Relaxed crystal structures

Sr2OBr2 (Ibam), relaxed in r2SCAN+rVV10:
{"group": "Ibam", "cell": {"a": 7.073, "b": 12.08, "c": 6.295}, "sites": [["Sr", "8j", 0.1871, 0.0945, 0], ["O", "4a", 0, 0, 0.25], ["Br", "8j", 0.1397, 0.3511, 0]]}

Sr2AlTaO6 (Fm-3m), relaxed in r2SCAN+rVV10:
{"group": "Fm-3m", "cell": {"a": 7.766}, "sites": [["Sr", "8c", 0.25, 0.25, 0.25], ["Al", "4a", 0, 0, 0], ["Ta", "4b", 0.5, 0.5, 0.5], ["O", "24e", 0.2455, 0, 0]]}

Sr2GaNbO6 (I4/m), relaxed in r2SCAN+rVV10:
{"group": "I4/m", "cell": {"a": 5.545, "c": 7.911}, "sites": [["Sr", "4d", 0, 0.5, 0.25], ["Ga", "2a", 0, 0, 0], ["Nb", "2b", 0, 0, 0.5], ["O", "4e", 0, 0, 0.2499], ["O", "8h", 0.2785, 0.2207, 0]]}

Sr2GaNbO6 (R-3), relaxed in r2SCAN+rVV10:
{"group": "R-3", "cell": {"a": 5.57, "c": 13.584}, "sites": [["Sr", "6c", 0, 0, 0.2497], ["Ga", "3a", 0, 0, 0], ["Nb", "3b", 0, 0, 0.5], ["O", "18f", 0.4677, 0.0003, 0.2501]]}

Sr2GaNbO6 (C2/m), relaxed in r2SCAN+rVV10:
{"group": "C2/m", "cell": {"a": 9.625, "b": 5.558, "c": 5.579, "beta": 125.41}, "sites": [["Sr", "4i", 0.2504, 0, 0.7516], ["Ga", "2a", 0, 0, 0], ["Nb", "2d", 0, 0.5, 0.5], ["O", "4i", 0.2497, 0, 0.2895], ["O", "8j", 0.0204, 0.2496, 0.7706]]}

Sr2GaNbO6 (R-3m), relaxed in r2SCAN+rVV10:
{"group": "R-3m", "cell": {"a": 5.568, "c": 27.465}, "sites": [["Sr", "3a", 0, 0, 0], ["Sr", "3b", 0, 0, 0.5], ["Sr", "6c", 0, 0, 0.242], ["Ga", "6c", 0, 0, 0.1282], ["Nb", "6c", 0, 0, 0.3781], ["O", "9e", 0.5, 0, 0], ["O", "9d", 0.5, 0, 0.5], ["O", "18h", 0.5014, 0.4986, 0.2507]]}

Sr2GaNbO6 (I4/mmm), relaxed in r2SCAN+rVV10:
{"group": "I4/mmm", "cell": {"a": 5.564, "c": 15.787}, "sites": [["Sr", "4c", 0, 0.5, 0], ["Sr", "4d", 0, 0.5, 0.25], ["Ga", "4e", 0, 0, 0.1209], ["Nb", "4e", 0, 0, 0.3709], ["O", "2a", 0, 0, 0], ["O", "2b", 0, 0, 0.5], ["O", "4e", 0, 0, 0.2479], ["O", "16m", 0.2506, 0.2506, 0.1259]]}
